Relaxed structures from a DFT study of B2H6 adsorbed on bare bixbyite In2O3(111)

They can include metastable forms and reference structures, such as a clean host or a free molecule. Learned potentials proposed many of the starting structures, and made any amorphous part.

A slab (B2H6In48O72), relaxed in r2SCAN+rVV10 with the first 40 atoms held:
128
Lattice="14.3236 0 0 -7.1618 12.4046 0 0 0 29" pbc="T T F"
O -0.072 6.263 5
O 1.769 9.211 5
O -1.705 9.331 5
O 3.417 6.011 5.369
O -3.668 6.436 5.37
O 0.243 12.359 5.369
O 10.505 0.03 5.508
O 8.788 2.981 5.468
O 1.933 3.287 5.507
O 5.347 3.3 5.468
O 7.343 6.12 5.468
O 9.039 9.083 5.508
In -0.003 8.268 5.784
In 6.966 1.944 5.857
In 9.152 5.06 5.857
In 5.36 5.396 5.857
In -1.804 5.543 5.966
In 3.259 8.071 5.965
In -1.462 11.191 5.966
In 10.611 2.016 6.104
In 3.6 2.203 6.105
In 1.517 5.307 6.093
In 7.268 8.181 6.105
In -3.327 8.433 6.094
In 1.802 11.065 6.093
In 0.326 2.225 6.333
In -5.4 11.005 6.333
In 5.066 11.575 6.333
O 1.904 0.682 6.372
O 12.775 1.308 6.37
O 6.798 10.41 6.373
O 5.116 0.781 6.595
O 11.085 4.04 6.595
O 5.277 7.579 6.595
O -0.346 4.232 6.854
O 3.665 9.989 6.854
O -3.326 10.585 6.854
O 1.596 7.308 7.069
O -1.633 7.364 7.07
O 0.03 10.133 7.069
O 7.221 2.196 7.957
O 5.457 5.05 7.957
O 8.806 5.152 7.958
O 10.517 1.813 8.233
O 3.471 2.384 8.234
O 7.49 8.202 8.234
O 1.929 4.868 8.366
O -3.913 8.296 8.372
O 1.978 11.644 8.369
O 0.309 1.988 8.468
O -5.597 11.14 8.469
O 5.281 11.679 8.467
In 2.044 0.826 8.834
In 5.348 1.289 8.754
In 12.582 1.359 8.824
In 10.527 3.988 8.753
In 5.602 7.125 8.755
In 6.851 10.217 8.83
In -0.001 4.137 8.974
In 7.161 4.133 8.972
In -3.582 10.336 8.976
In 3.578 10.336 8.973
In 1.733 6.908 9.121
In -2.048 7.439 9.12
In 0.306 10.454 9.118
In 8.716 1.143 9.191
In 3.794 4.282 9.183
In 8.97 6.978 9.192
O -0.318 6.275 9.492
O 1.876 8.997 9.476
O -1.569 9.53 9.485
O -1.936 3.399 9.573
O 5.181 9.031 9.579
O -3.254 12.377 9.582
O 6.828 0.063 9.713
O 10.846 5.883 9.711
O 3.803 6.457 9.708
O 5.52 3.111 9.984
O 8.867 3.216 9.988
O 7.101 6.069 9.988
O 1.624 0.91 10.885
O 12.724 0.959 10.876
O 7.126 10.541 10.88
O 0.339 4.029 11.092
O -3.84 10.088 11.098
O 3.493 10.682 11.095
O 3.244 4.221 11.324
O 9.04 0.687 11.35
O 9.2 7.488 11.353
In -0.323 6.034 11.638
O 1.55 6.96 11.55
O -1.904 7.581 11.594
In 2.092 9.095 11.611
In -1.766 9.663 11.619
O 0.36 10.261 11.58
In 7.051 0.084 11.842
In -1.533 2.959 11.831
In 10.716 6.065 11.841
In 3.699 6.245 11.838
In 5.354 9.605 11.855
In -3.839 12.242 11.856
In 11.058 0.194 11.981
In 1.806 2.737 11.981
In 8.619 9.483 11.982
In 8.957 2.871 12.089
In 5.167 3.207 12.083
In 7.349 6.323 12.089
In 14.32 0.003 12.161
O -1.952 4.969 12.428
O 3.813 8.233 12.441
O -1.883 11.588 12.442
O 6.974 2.145 12.48
O 8.967 4.967 12.479
O 5.525 5.287 12.48
O 3.663 1.834 12.581
O 10.9 2.252 12.58
O 6.914 8.315 12.581
O -5.464 11.346 12.949
O 5.389 11.463 12.948
O 0.059 2.016 12.96
H 2.075 4.353 13.963
H 0.339 5.48 14.064
B 1.029 4.603 14.5
H 0.341 3.498 14.606
H 1.263 4.843 15.755
B 0.533 3.732 15.907
H 1.241 2.88 16.331
H -0.498 4.03 16.412

A slab (B2H6In48O72), relaxed in r2SCAN+rVV10 with the first 40 atoms held:
128
Lattice="14.3236 0 0 -7.1618 12.4046 0 0 0 29" pbc="T T F"
O -0.072 6.263 5
O 1.769 9.211 5
O -1.705 9.331 5
O 3.417 6.011 5.369
O -3.668 6.436 5.37
O 0.243 12.359 5.369
O 10.505 0.03 5.508
O 8.788 2.981 5.468
O 1.933 3.287 5.507
O 5.347 3.3 5.468
O 7.343 6.12 5.468
O 9.039 9.083 5.508
In -0.003 8.268 5.784
In 6.966 1.944 5.857
In 9.152 5.06 5.857
In 5.36 5.396 5.857
In -1.804 5.543 5.966
In 3.259 8.071 5.965
In -1.462 11.191 5.966
In 10.611 2.016 6.104
In 3.6 2.203 6.105
In 1.517 5.307 6.093
In 7.268 8.181 6.105
In -3.327 8.433 6.094
In 1.802 11.065 6.093
In 0.326 2.225 6.333
In -5.4 11.005 6.333
In 5.066 11.575 6.333
O 1.904 0.682 6.372
O 12.775 1.308 6.37
O 6.798 10.41 6.373
O 5.116 0.781 6.595
O 11.085 4.04 6.595
O 5.277 7.579 6.595
O -0.346 4.232 6.854
O 3.665 9.989 6.854
O -3.326 10.585 6.854
O 1.596 7.308 7.069
O -1.633 7.364 7.07
O 0.03 10.133 7.069
O 7.223 2.193 7.966
O 5.447 5.033 7.96
O 8.808 5.155 7.971
O 3.475 2.378 8.243
O 10.519 1.824 8.251
O 7.481 8.208 8.253
O 1.942 4.875 8.369
O -3.911 8.29 8.381
O 1.984 11.638 8.422
O 0.297 1.984 8.487
O -5.603 11.132 8.497
O 5.269 11.676 8.5
In 10.534 4.003 8.745
In 5.601 7.087 8.726
In 2.059 0.823 8.798
In 5.353 1.278 8.757
In 12.575 1.359 8.797
In 6.85 10.223 8.809
In 7.156 4.133 8.964
In 0.018 4.152 8.954
In -3.571 10.325 8.976
In 3.563 10.32 8.966
In 1.749 6.915 9.115
In -2.047 7.426 9.105
In 0.292 10.447 9.123
In 8.704 1.156 9.177
In 3.797 4.271 9.189
In 8.967 6.979 9.199
O -0.305 6.288 9.518
O 1.885 9.003 9.543
O 5.17 9.002 9.538
O -1.562 9.502 9.537
O -1.92 3.387 9.599
O -3.247 12.365 9.595
O 10.858 5.877 9.739
O 3.804 6.455 9.742
O 6.846 0.066 9.753
O 5.53 3.1 10.005
O 8.872 3.223 10.01
O 7.089 6.062 9.999
O 1.626 0.911 10.855
O 12.621 0.98 10.944
O 6.98 10.579 10.95
O 0.389 4.052 11.083
O -3.865 10.074 11.102
O 3.605 10.63 11.183
O 3.247 4.195 11.341
O 9.055 0.773 11.4
O 9.171 7.478 11.368
O 1.543 6.938 11.646
O 0.369 10.279 11.645
In -1.401 2.992 11.744
In -0.337 6.044 11.656
O -1.922 7.545 11.692
In 2.055 9.063 11.685
In 5.341 9.362 11.681
In -1.783 9.629 11.669
In -3.83 12.224 11.847
In 7.025 0.047 11.883
In 10.965 0.17 11.9
In 10.715 6.072 11.864
In 3.679 6.207 11.871
In 1.834 2.727 11.982
In 8.603 9.48 11.983
In 0.054 0.039 12.092
In 8.774 2.929 12.088
In 5.14 3.189 12.099
In 7.337 6.299 12.1
O -1.961 4.889 12.445
O 6.911 2.091 12.545
O 8.968 4.967 12.528
O 5.52 5.266 12.509
O 3.797 8.201 12.49
O -1.913 11.55 12.48
O 3.647 1.803 12.604
O 6.904 8.305 12.596
O 0.067 1.999 12.922
O 10.762 2.296 12.908
O -5.501 11.347 12.933
O 5.309 11.813 13.245
B 11.056 2.66 14.191
H 0.929 4.026 14.382
H 1.419 4.587 14.443
B 5.215 11.767 14.596
H 12.098 2.303 14.671
H 10.265 3.309 14.819
H 4.131 11.91 15.11
H 6.196 11.567 15.253
